Relaxed structures from a DFT study of these cases:
- a Si dangling bond (backed by three C) with N in place of the Si near the interface of Al2O3 on 4H-SiC(0001)
- a Si dangling bond (backed by three C) near the interface of Al2O3 on 4H-SiC(0001)

They can include metastable forms and reference structures, such as a clean host or a free molecule. Learned potentials proposed many of the starting structures, and made any amorphous part.

A periodic cell (Al50C75H3NO81Si74, charge -2), relaxed in r2SCAN:
284
Lattice="11.0974 0 0 -0.4268 11.0892 0 0.2194 0.2714 24.2736" pbc="T T T"
C 8.164 0.782 0.118
C 10.314 3.066 0.216
C 7.301 3.733 0.209
C 4.267 4.424 0.173
C 6.471 6.641 0.22
C 0.423 8.193 0.206
C 5.569 9.614 0.176
C 0.043 0.076 0.291
C 5.16 1.503 0.312
C 3.414 7.5 0.277
C 8.663 8.899 0.259
C 2.573 10.463 0.283
C 2.199 2.322 0.375
C 1.278 5.223 0.377
C 9.445 5.965 0.426
Si 6.47 0.251 0.807
Si 8.592 2.506 0.794
Si 5.594 3.256 0.845
Si 4.725 6.175 0.77
Si 6.876 8.386 0.794
Si 0.445 1.826 0.888
Si 7.716 5.435 0.907
Si 1.688 7.003 0.876
Si 3.907 9.193 0.905
Si 0.858 9.883 0.889
Si 8.986 10.667 0.86
Si 3.476 1.059 0.985
Si 2.623 4.041 1.006
Si 9.9 7.685 0.994
Si 10.691 4.726 1.055
C 6.454 0.282 2.722
C 8.586 2.507 2.723
C 5.588 3.256 2.748
C 4.721 6.212 2.705
C 6.891 8.424 2.712
C 3.457 1.046 2.824
C 0.477 1.79 2.778
C 2.603 4.013 2.847
C 7.718 5.456 2.789
C 1.734 6.956 2.78
C 9.868 7.692 2.846
C 3.872 9.19 2.776
C 0.898 9.912 2.777
C 9.009 10.652 2.754
C 10.703 4.726 2.882
Si 1.741 0.545 3.431
Si 9.855 1.288 3.405
Si 6.878 2.014 3.374
Si 3.898 2.776 3.446
Si 8.983 4.219 3.444
Si 6.003 4.982 3.398
Si 3.032 5.748 3.428
Si 8.146 7.189 3.418
Si 5.169 7.935 3.368
Si 2.168 8.681 3.429
Si 10.285 9.427 3.433
Si 7.302 10.148 3.386
Si 4.328 10.897 3.42
Si 0.896 3.497 3.473
Si 0.045 6.461 3.477
C 1.745 0.544 5.31
C 9.858 1.286 5.295
C 6.868 2.016 5.275
C 3.888 2.767 5.319
C 0.9 3.496 5.338
C 8.994 4.227 5.324
C 6.007 4.984 5.29
C 3.03 5.735 5.312
C 0.042 6.451 5.349
C 8.145 7.196 5.303
C 5.161 7.938 5.272
C 2.166 8.681 5.319
C 10.284 9.425 5.315
C 7.296 10.148 5.279
C 4.309 10.894 5.295
Si 6.441 0.29 5.923
Si 3.454 1.037 5.948
Si 8.57 2.502 5.948
Si 5.598 3.255 5.938
Si 7.717 5.47 5.94
Si 4.738 6.219 5.941
Si 6.865 8.429 5.931
Si 3.881 9.171 5.939
Si 8.999 10.654 5.942
Si 0.469 1.771 5.962
Si 2.607 4.002 5.962
Si 10.707 4.715 5.978
Si 1.749 6.955 5.969
Si 9.855 7.694 5.95
Si 0.887 9.919 5.97
C 6.426 0.283 7.794
C 3.453 1.038 7.809
C 0.49 1.774 7.82
C 8.572 2.498 7.824
C 5.604 3.26 7.814
C 2.608 4.005 7.823
C 7.732 5.473 7.812
C 4.744 6.22 7.821
C 1.744 6.952 7.845
C 9.858 7.692 7.819
C 6.863 8.426 7.81
C 3.873 9.171 7.825
C 8.998 10.654 7.816
C 10.71 4.704 7.857
C 0.881 9.923 7.858
Si 8.117 0.769 8.448
Si 5.158 1.53 8.449
Si 11.128 0.1 8.511
Si 2.195 2.279 8.54
Si 10.303 2.942 8.501
Si 7.314 3.757 8.471
Si 4.317 4.487 8.467
Si 1.329 5.212 8.482
Si 9.443 5.96 8.466
Si 6.458 6.697 8.471
Si 3.457 7.446 8.469
Si 0.461 8.193 8.48
Si 8.571 8.922 8.456
Si 5.584 9.652 8.469
Si 2.597 10.427 8.478
C 8.075 0.737 10.324
C 5.203 1.535 10.313
C 2.344 2.336 10.322
C 9.491 5.938 10.328
C 8.565 8.902 10.322
C 11.059 0.198 10.408
C 10.299 2.801 10.383
C 7.335 3.773 10.371
C 4.359 4.517 10.353
C 1.349 5.214 10.373
C 6.484 6.689 10.355
C 3.453 7.445 10.361
C 0.468 8.23 10.37
C 5.575 9.629 10.372
C 2.614 10.448 10.374
Si 8.573 2.435 10.888
Si 5.635 3.262 10.915
Si 2.642 3.97 10.934
Si 8.967 10.651 10.916
Si 6.393 0.274 10.975
Si 3.468 1.123 10.954
Si 10.754 4.609 10.958
Si 7.809 5.502 11.035
Si 4.775 6.223 10.957
Si 1.738 6.938 10.968
Si 9.863 7.697 10.967
Si 6.877 8.404 11.005
Si 3.858 9.169 10.959
Si 0.881 10.017 10.979
N 10.721 1.52 11.196
O 10.634 4.704 12.54
H 4.735 6.22 12.451
O 6.177 0.297 12.609
O 8.416 2.469 12.553
O 5.646 3.204 12.594
O 2.814 4.045 12.636
O 1.831 6.892 12.636
O 9.753 7.872 12.627
O 6.909 8.25 12.609
O 3.734 9.245 12.623
O 0.909 9.733 12.617
O 8.986 10.594 12.555
O 3.658 1.176 12.661
O 8.039 5.663 12.681
Al 9.683 1.133 13.434
Al 4.238 10.84 13.448
Al 4.059 2.93 13.535
Al 9.372 4.152 13.629
Al 8.136 7.418 13.554
Al 2.019 8.507 13.646
Al 10.132 9.469 13.657
Al 6.952 2.379 13.757
Al 2.575 5.438 13.899
O 10.365 2.671 14.072
O 10.508 11.177 14.295
O 8.027 1.046 14.538
O 5.185 2.011 14.648
O 7.771 3.784 14.614
O 8.711 8.9 14.631
O 2.728 10.157 14.608
O 3.962 4.428 14.727
O 2.89 7.104 14.722
O 0.466 8.775 14.755
Al 1.095 11.07 14.795
O 2.042 1.687 14.911
Al 0.717 2.819 15.008
O 1.295 4.57 14.96
O 9.78 5.269 15.047
O 7.616 6.828 15.246
O 5.148 10.53 15.152
Al 7.972 5.153 15.719
Al 6.755 11.209 15.711
Al 0.163 5.508 15.956
Al 3.825 9.643 16.057
Al 4.785 1.359 16.217
Al 8.146 8.389 16.213
Al 4.458 4.4 16.402
Al 2.849 7.178 16.472
O 10.951 2.419 16.611
O 0.983 6.909 16.627
Al 0.37 8.634 16.561
O 0.574 10.674 16.576
O 6.241 4.408 16.774
O 4.54 8.026 16.817
O 6.441 1.382 16.885
O 2.317 8.898 16.852
O 7.371 10.026 16.877
O 3.478 11.14 17.046
O 4.087 2.772 17.121
O 9.703 8.459 17.155
O 8.898 5.081 17.318
O 3.269 5.55 17.267
Al 0.225 0.947 17.49
O 0.355 4.722 17.628
Al 6.856 2.958 17.669
Al 10.045 3.587 17.733
O 7.295 7.46 17.724
Al 1.909 10.453 17.837
O 8.532 2.647 18.085
Al 5.63 7.792 18.195
O 1.823 1.112 18.35
Al 1.889 5.181 18.396
Al 8.655 6.493 18.35
Al 3.28 2.106 18.533
O 9.658 11.253 18.517
O 0.578 9.089 18.618
Al 7.121 10.336 18.653
O 5.548 9.494 18.886
Al 9.899 9.084 18.961
O 10.621 2.656 19.242
O 2.389 3.558 19.181
O 2.683 10.018 19.349
Al 9.156 1.486 19.384
O 6.169 3.464 19.353
O 9.823 7.255 19.427
O 4.596 1.195 19.475
O 5.361 6.468 19.511
O 7.369 0.827 19.55
O 8.189 9.328 19.598
O 1.694 6.441 19.678
Al 4.302 10.478 19.658
O 8.138 5.522 19.76
Al 1.78 8.432 19.82
Al 6.479 5.12 19.928
Al 1.021 2.841 20.088
Al 5.928 2.049 20.437
O 3.383 8.137 20.592
Al 9.43 6.292 20.919
O 10.206 9.71 20.948
O 1.518 1.369 21.03
Al 4.425 6.895 21.05
O 9.616 1.167 21.194
O 0.695 4.176 21.185
Al 1.506 5.815 21.422
Al 8.516 9.194 21.395
O 4.512 10.33 21.428
Al 11.154 0.271 21.483
O 1.365 9.081 21.517
O 4.426 2.56 21.604
O 3.424 5.473 21.596
O 11.019 6.843 21.734
O 8.275 7.403 21.704
O 7.205 2.342 21.789
O 6.451 5.151 21.773
O 5.724 7.883 21.853
O 9.253 4.69 22.011
Al 3.024 9.333 22.035
O 7.267 10.364 21.964
Al 2.987 1.444 22.116
Al 8.261 0.947 22.378
Al 7.657 3.959 22.517
Al -0.009 8.524 22.53
Al 5.751 9.603 22.484
Al 3.934 4.064 22.616
Al 6.881 6.788 22.567
Al 10.85 4.197 22.73
O 2.749 10.96 23.027
O 0.38 0.351 23.138
O 3.508 8.038 23.12
O 9.361 9.144 23.114
O 2.597 2.815 23.171
O 1.229 5.258 23.218
H 5.355 1.766 23.492
H 9.717 6.285 23.613

A periodic cell (Al50C75H3NO81Si74, charge -2), relaxed in r2SCAN:
284
Lattice="11.0974 0 0 -0.4268 11.0892 0 0.2194 0.2714 24.2736" pbc="T T T"
C 8.166 0.785 0.116
C 10.314 3.068 0.215
C 7.301 3.736 0.208
C 4.268 4.427 0.171
C 6.472 6.644 0.219
C 0.425 8.194 0.203
C 5.573 9.616 0.174
C 0.045 0.079 0.288
C 5.162 1.505 0.31
C 3.417 7.501 0.274
C 8.665 8.902 0.257
C 2.575 10.465 0.28
C 2.2 2.324 0.373
C 1.28 5.225 0.374
C 9.446 5.968 0.421
Si 6.473 0.254 0.806
Si 8.593 2.509 0.793
Si 5.594 3.259 0.845
Si 4.726 6.177 0.77
Si 6.879 8.389 0.794
Si 0.446 1.828 0.885
Si 7.717 5.438 0.906
Si 1.692 7.004 0.871
Si 3.911 9.195 0.903
Si 0.86 9.885 0.885
Si 8.988 10.671 0.857
Si 3.479 1.061 0.982
Si 2.625 4.043 1.004
Si 9.901 7.688 0.99
Si 10.692 4.729 1.053
C 6.458 0.285 2.72
C 8.586 2.512 2.72
C 5.588 3.259 2.746
C 4.723 6.213 2.706
C 6.895 8.428 2.712
C 3.461 1.047 2.822
C 0.479 1.794 2.772
C 2.605 4.014 2.845
C 7.719 5.462 2.786
C 1.739 6.956 2.772
C 9.869 7.697 2.839
C 3.88 9.192 2.773
C 0.903 9.914 2.771
C 9.011 10.657 2.751
C 10.705 4.732 2.878
Si 1.744 0.548 3.425
Si 9.856 1.294 3.4
Si 6.878 2.018 3.372
Si 3.899 2.778 3.445
Si 8.983 4.226 3.44
Si 6.006 4.984 3.398
Si 3.033 5.747 3.429
Si 8.15 7.194 3.418
Si 5.176 7.934 3.367
Si 2.175 8.68 3.419
Si 10.288 9.432 3.427
Si 7.306 10.153 3.388
Si 4.333 10.899 3.419
Si 0.897 3.502 3.468
Si 0.049 6.47 3.468
C 1.747 0.549 5.301
C 9.857 1.296 5.288
C 6.866 2.021 5.269
C 3.888 2.766 5.32
C 0.897 3.503 5.33
C 8.995 4.239 5.316
C 6.009 4.984 5.291
C 3.031 5.728 5.319
C 0.048 6.469 5.333
C 8.152 7.202 5.304
C 5.172 7.933 5.271
C 2.182 8.676 5.303
C 10.291 9.434 5.306
C 7.304 10.155 5.284
C 4.318 10.895 5.298
Si 6.45 0.298 5.929
Si 3.455 1.036 5.944
Si 8.565 2.515 5.941
Si 5.598 3.257 5.939
Si 7.72 5.476 5.943
Si 4.74 6.214 5.943
Si 9.863 7.707 5.949
Si 6.874 8.433 5.935
Si 3.894 9.165 5.93
Si 0.904 9.913 5.948
Si 9.01 10.665 5.94
Si 0.464 1.78 5.952
Si 2.601 3.992 5.965
Si 10.709 4.739 5.962
Si 1.752 6.957 5.965
C 6.439 0.295 7.807
C 3.448 1.034 7.811
C 0.453 1.792 7.808
C 8.552 2.518 7.802
C 5.594 3.262 7.817
C 2.591 3.978 7.845
C 10.709 4.748 7.817
C 7.727 5.486 7.816
C 4.739 6.207 7.827
C 1.751 6.949 7.842
C 9.865 7.716 7.816
C 6.875 8.435 7.818
C 3.896 9.159 7.811
C 0.91 9.912 7.815
C 9.014 10.672 7.818
Si 8.14 0.807 8.454
Si 5.156 1.532 8.45
Si 2.135 2.236 8.497
Si 10.254 3.024 8.507
Si 7.303 3.774 8.483
Si 4.295 4.47 8.464
Si 1.306 5.213 8.48
Si 9.435 5.991 8.471
Si 6.451 6.705 8.473
Si 3.459 7.439 8.466
Si 0.475 8.195 8.488
Si 8.589 8.952 8.456
Si 5.597 9.662 8.468
Si 2.618 10.397 8.454
Si 10.744 11.177 8.468
C 0.174 0.149 10.336
C 8.108 0.826 10.344
C 5.149 1.535 10.319
C 10.114 3.144 10.264
C 9.424 6.072 10.333
C 8.607 9.019 10.326
C 2.659 10.376 10.337
C 2.06 2.112 10.403
C 7.242 3.823 10.391
C 4.23 4.433 10.354
C 1.286 5.204 10.375
C 6.436 6.719 10.359
C 3.447 7.424 10.36
C 0.499 8.201 10.383
C 5.594 9.661 10.371
Si 8.56 2.567 10.877
Si 5.567 3.255 10.926
Si 10.631 4.72 10.932
Si 4.721 6.18 10.95
Si 9.071 10.78 10.89
Si 6.409 0.313 10.979
Si 3.42 1.012 10.98
Si 2.478 3.898 10.966
Si 7.764 5.56 11.037
Si 1.728 6.912 10.967
Si 9.866 7.773 10.961
Si 6.891 8.457 10.999
Si 3.892 9.14 10.952
Si 0.949 10 10.991
N 1.061 1.149 11.146
H 4.692 6.155 12.445
O 10.561 4.761 12.533
O 9.11 10.774 12.534
O 6.207 0.35 12.625
O 8.422 2.495 12.567
O 5.581 3.191 12.607
O 1.844 6.853 12.642
O 9.743 7.931 12.627
O 6.917 8.322 12.602
O 3.768 9.235 12.616
O 0.91 9.697 12.643
O 3.655 1.119 12.665
O 2.717 3.964 12.652
O 7.969 5.732 12.68
Al 8.124 7.45 13.537
Al 4.269 10.815 13.454
Al 3.996 2.872 13.551
Al 9.363 4.098 13.616
Al 9.596 1.081 13.699
Al 6.909 2.374 13.726
Al 2.012 8.475 13.659
Al 10.169 9.466 13.672
Al 2.553 5.422 13.891
O 10.385 2.634 14.061
O 10.486 11.144 14.428
O 7.995 1.05 14.601
O 7.747 3.773 14.605
O 8.694 8.951 14.618
O 2.734 10.126 14.613
O 5.152 1.968 14.652
O 3.932 4.398 14.715
O 2.884 7.084 14.73
O 0.467 8.741 14.775
Al 1.116 11.057 14.797
O 2.067 1.683 14.89
Al 0.735 2.81 15.007
O 1.285 4.559 14.964
O 9.778 5.208 15.058
O 5.165 10.473 15.141
O 7.655 6.842 15.243
Al 7.984 5.152 15.697
Al 6.71 11.194 15.755
Al 0.155 5.495 15.96
Al 3.831 9.616 16.055
Al 4.749 1.37 16.238
Al 8.159 8.403 16.206
Al 4.438 4.392 16.392
Al 2.849 7.161 16.479
O 10.959 2.4 16.604
O 0.981 6.89 16.643
Al 0.381 8.624 16.582
O 0.611 10.664 16.589
O 6.214 4.396 16.766
O 4.546 8.003 16.814
O 6.406 1.378 16.898
O 2.328 8.877 16.87
O 7.371 10.027 16.898
O 3.488 11.116 17.041
O 4.052 2.773 17.128
O 9.709 8.469 17.15
O 8.875 5.067 17.319
O 3.259 5.537 17.267
Al 0.239 0.93 17.49
O 0.342 4.708 17.629
Al 6.848 2.959 17.664
Al 10.035 3.573 17.723
O 7.296 7.46 17.721
Al 1.926 10.447 17.844
O 8.526 2.623 18.061
Al 5.631 7.781 18.196
O 1.832 1.111 18.354
Al 1.873 5.183 18.395
Al 8.642 6.48 18.35
O 9.67 11.244 18.518
Al 3.27 2.12 18.56
O 0.58 9.075 18.621
Al 7.116 10.322 18.671
O 5.542 9.484 18.889
Al 9.9 9.078 18.962
O 10.608 2.655 19.238
O 2.374 3.565 19.193
Al 9.155 1.474 19.378
O 6.169 3.459 19.351
O 9.818 7.244 19.418
O 2.68 10.023 19.364
O 4.594 1.195 19.475
O 5.359 6.461 19.512
O 7.369 0.818 19.552
O 8.191 9.319 19.605
O 1.69 6.44 19.679
Al 4.302 10.476 19.662
O 8.132 5.515 19.763
Al 1.781 8.425 19.824
Al 6.473 5.115 19.932
Al 1.003 2.844 20.093
Al 5.926 2.047 20.439
O 3.387 8.136 20.588
Al 9.428 6.288 20.916
O 10.209 9.706 20.945
O 1.513 1.372 21.028
Al 4.426 6.894 21.053
O 9.615 1.162 21.188
O 0.681 4.18 21.186
Al 1.503 5.814 21.422
Al 8.519 9.191 21.401
O 4.517 10.329 21.43
Al 11.153 0.268 21.48
O 1.368 9.073 21.518
O 4.424 2.561 21.6
O 3.422 5.472 21.596
O 11.015 6.842 21.73
O 8.277 7.4 21.704
O 7.205 2.341 21.787
O 6.446 5.148 21.775
O 5.728 7.881 21.849
O 9.247 4.69 22.011
Al 3.026 9.334 22.033
O 7.27 10.362 21.963
Al 2.982 1.446 22.116
Al 8.262 0.945 22.376
Al 7.654 3.957 22.518
Al -0.007 8.52 22.531
Al 5.754 9.601 22.485
Al 3.935 4.065 22.616
Al 6.882 6.786 22.567
Al 10.843 4.202 22.733
O 2.749 10.962 23.022
O 0.38 0.354 23.134
O 3.516 8.039 23.116
O 9.363 9.145 23.112
O 2.597 2.819 23.168
O 1.227 5.259 23.215
H 5.358 1.768 23.49
H 9.716 6.287 23.608

A periodic cell (Al50C75H3NO81Si74, charge -1, net moment 1 μB), relaxed in r2SCAN:
284
Lattice="11.0974 0 0 -0.4268 11.0892 0 0.2194 0.2714 24.2736" pbc="T T T"
C 8.165 0.784 0.118
C 10.313 3.067 0.216
C 7.3 3.735 0.209
C 4.268 4.427 0.172
C 6.471 6.644 0.221
C 0.425 8.194 0.204
C 5.572 9.616 0.176
C 0.045 0.078 0.29
C 5.162 1.505 0.312
C 3.417 7.501 0.276
C 8.664 8.901 0.258
C 2.575 10.464 0.282
C 2.201 2.324 0.374
C 1.279 5.224 0.373
C 9.446 5.968 0.423
Si 6.472 0.253 0.804
Si 8.592 2.509 0.792
Si 5.594 3.258 0.843
Si 4.726 6.177 0.768
Si 6.878 8.389 0.793
Si 0.445 1.828 0.883
Si 7.717 5.438 0.904
Si 1.691 7.004 0.868
Si 3.911 9.194 0.903
Si 0.86 9.884 0.884
Si 8.987 10.67 0.856
Si 3.479 1.06 0.982
Si 2.624 4.043 1.002
Si 9.901 7.688 0.988
Si 10.691 4.729 1.051
C 6.457 0.285 2.723
C 8.585 2.512 2.721
C 5.588 3.259 2.747
C 4.722 6.213 2.707
C 6.894 8.428 2.714
C 3.46 1.047 2.824
C 0.478 1.793 2.774
C 2.605 4.014 2.845
C 7.718 5.461 2.787
C 1.738 6.956 2.773
C 9.868 7.697 2.84
C 3.879 9.192 2.775
C 0.902 9.914 2.774
C 9.01 10.657 2.752
C 10.704 4.731 2.878
Si 1.742 0.548 3.421
Si 9.854 1.294 3.396
Si 6.877 2.018 3.368
Si 3.899 2.778 3.44
Si 8.982 4.225 3.436
Si 6.005 4.984 3.394
Si 3.033 5.747 3.423
Si 8.148 7.193 3.413
Si 5.174 7.935 3.366
Si 2.175 8.68 3.416
Si 10.287 9.431 3.423
Si 7.305 10.152 3.384
Si 4.332 10.899 3.417
Si 0.896 3.502 3.463
Si 0.047 6.469 3.464
C 1.745 0.548 5.304
C 9.855 1.296 5.288
C 6.865 2.021 5.271
C 3.887 2.766 5.319
C 0.896 3.504 5.33
C 8.993 4.239 5.315
C 6.008 4.985 5.29
C 3.031 5.728 5.316
C 0.046 6.467 5.332
C 8.148 7.202 5.302
C 5.169 7.935 5.276
C 2.18 8.676 5.306
C 10.289 9.433 5.307
C 7.303 10.154 5.285
C 4.316 10.895 5.301
Si 6.45 0.298 5.923
Si 3.455 1.036 5.935
Si 0.461 1.781 5.942
Si 8.564 2.516 5.934
Si 5.598 3.259 5.931
Si 7.717 5.476 5.936
Si 4.739 6.215 5.938
Si 9.858 7.704 5.938
Si 6.872 8.433 5.931
Si 3.891 9.166 5.929
Si 0.901 9.911 5.94
Si 9.009 10.664 5.934
Si 2.601 3.994 5.955
Si 10.707 4.738 5.954
Si 1.752 6.954 5.956
C 6.44 0.295 7.806
C 3.451 1.032 7.812
C 0.454 1.79 7.807
C 8.552 2.519 7.803
C 5.594 3.263 7.813
C 2.592 3.98 7.84
C 10.706 4.745 7.817
C 7.723 5.485 7.814
C 4.737 6.208 7.828
C 1.751 6.944 7.838
C 9.859 7.711 7.809
C 6.873 8.435 7.818
C 3.892 9.162 7.821
C 0.909 9.904 7.818
C 9.015 10.672 7.819
Si 8.14 0.805 8.448
Si 5.161 1.535 8.434
Si -0.35 11.17 8.45
Si 2.143 2.239 8.468
Si 10.255 3.02 8.488
Si 7.3 3.774 8.476
Si 4.297 4.473 8.459
Si 1.307 5.21 8.472
Si 9.43 5.988 8.462
Si 6.45 6.706 8.47
Si 3.457 7.438 8.465
Si 0.468 8.18 8.46
Si 8.586 8.949 8.451
Si 5.597 9.662 8.467
Si 2.614 10.398 8.457
C 8.119 0.816 10.341
C 5.152 1.543 10.306
C 10.141 3.111 10.271
C 9.425 6.05 10.327
C 8.609 9.009 10.324
C 0.207 0.176 10.351
C 2.034 2.105 10.399
C 7.256 3.815 10.389
C 4.24 4.434 10.354
C 1.291 5.192 10.372
C 6.439 6.716 10.357
C 3.444 7.427 10.362
C 0.482 8.174 10.357
C 5.591 9.661 10.372
C 2.637 10.385 10.361
Si 8.559 2.553 10.887
Si 5.576 3.262 10.935
Si 10.638 4.715 10.938
Si 9.068 10.76 10.904
Si 6.413 0.305 10.982
Si 3.469 1.021 10.973
N 0.792 1.434 10.989
Si 2.5 3.909 10.975
Si 7.763 5.555 11.04
Si 4.726 6.185 10.953
Si 1.736 6.9 10.971
Si 9.851 7.751 10.964
Si 6.888 8.452 11.002
Si 3.893 9.141 10.967
Si 0.938 9.891 10.966
H 4.696 6.157 12.448
O 10.56 4.747 12.533
O 9.107 10.769 12.541
O 6.199 0.356 12.62
O 8.422 2.482 12.566
O 5.575 3.183 12.61
O 1.838 6.856 12.64
O 9.748 7.923 12.624
O 6.921 8.321 12.603
O 3.774 9.237 12.625
O 0.916 9.681 12.615
O 3.636 1.113 12.652
O 2.72 3.967 12.655
O 7.97 5.731 12.677
Al 8.122 7.446 13.547
Al 4.27 10.818 13.475
Al 3.982 2.868 13.573
Al 9.364 4.099 13.632
Al 9.598 1.074 13.716
Al 6.909 2.367 13.733
Al 2.015 8.477 13.674
Al 10.178 9.456 13.687
Al 2.554 5.423 13.91
O 10.387 2.629 14.06
O 10.514 11.144 14.406
O 7.993 1.042 14.601
O 5.139 1.938 14.644
O 7.746 3.77 14.6
O 8.701 8.945 14.619
O 2.732 10.141 14.61
O 3.933 4.394 14.723
O 2.885 7.087 14.731
O 0.472 8.743 14.775
Al 1.129 11.083 14.84
O 2.081 1.71 14.872
Al 0.733 2.82 15.017
O 1.279 4.568 14.964
O 9.774 5.208 15.059
O 5.175 10.451 15.135
O 7.652 6.838 15.242
Al 7.97 5.147 15.709
Al 6.709 11.188 15.761
Al 0.148 5.5 15.971
Al 3.838 9.615 16.062
Al 8.159 8.4 16.214
Al 4.751 1.381 16.252
Al 4.443 4.401 16.404
Al 2.849 7.166 16.485
O 10.963 2.4 16.602
O 0.983 6.894 16.642
Al 0.383 8.625 16.592
O 0.611 10.687 16.598
O 6.227 4.395 16.759
O 4.543 8.003 16.82
O 6.412 1.383 16.892
O 2.325 8.885 16.859
O 7.375 10.024 16.9
O 3.49 11.12 17.032
O 4.059 2.782 17.136
O 9.712 8.472 17.149
O 8.882 5.068 17.32
O 3.26 5.54 17.268
Al 0.243 0.95 17.528
O 0.346 4.709 17.632
Al 6.855 2.959 17.674
Al 10.04 3.574 17.728
O 7.297 7.456 17.719
Al 1.931 10.453 17.848
O 8.534 2.626 18.07
Al 5.633 7.78 18.201
O 1.848 1.116 18.363
Al 1.877 5.184 18.403
Al 8.644 6.48 18.356
O 9.671 11.234 18.527
Al 3.282 2.129 18.575
O 0.584 9.078 18.616
Al 7.119 10.319 18.676
O 5.543 9.485 18.888
Al 9.902 9.083 18.967
O 10.631 2.629 19.222
O 2.381 3.57 19.201
Al 9.156 1.468 19.384
O 6.17 3.461 19.352
O 9.822 7.246 19.418
O 2.688 10.019 19.359
O 4.603 1.194 19.474
O 5.36 6.461 19.514
O 7.373 0.817 19.55
O 8.191 9.313 19.607
O 1.691 6.444 19.68
Al 4.307 10.475 19.668
O 8.134 5.514 19.765
Al 1.782 8.427 19.826
Al 6.475 5.116 19.938
Al 1.011 2.843 20.1
Al 5.928 2.048 20.445
O 3.387 8.137 20.593
Al 9.431 6.289 20.919
O 10.208 9.705 20.946
O 1.518 1.371 21.032
Al 4.425 6.895 21.057
O 9.619 1.166 21.191
O 0.676 4.182 21.182
Al 1.503 5.815 21.424
Al 8.518 9.19 21.403
O 4.516 10.332 21.434
Al 11.156 0.267 21.483
O 1.368 9.082 21.518
O 4.425 2.56 21.6
O 3.421 5.473 21.597
O 11.019 6.845 21.733
O 8.279 7.399 21.707
O 7.206 2.341 21.788
O 6.445 5.148 21.778
O 5.728 7.883 21.851
O 9.248 4.691 22.013
Al 3.026 9.334 22.036
O 7.27 10.363 21.964
Al 2.985 1.444 22.12
Al 8.263 0.945 22.377
Al 7.655 3.958 22.519
Al -0.007 8.524 22.529
Al 5.755 9.601 22.486
Al 3.936 4.066 22.615
Al 6.882 6.787 22.568
Al 10.842 4.2 22.732
O 2.751 10.961 23.027
O 0.382 0.353 23.137
O 3.516 8.039 23.119
O 9.363 9.147 23.114
O 2.6 2.818 23.17
O 1.227 5.255 23.215
H 5.357 1.768 23.492
H 9.716 6.288 23.609
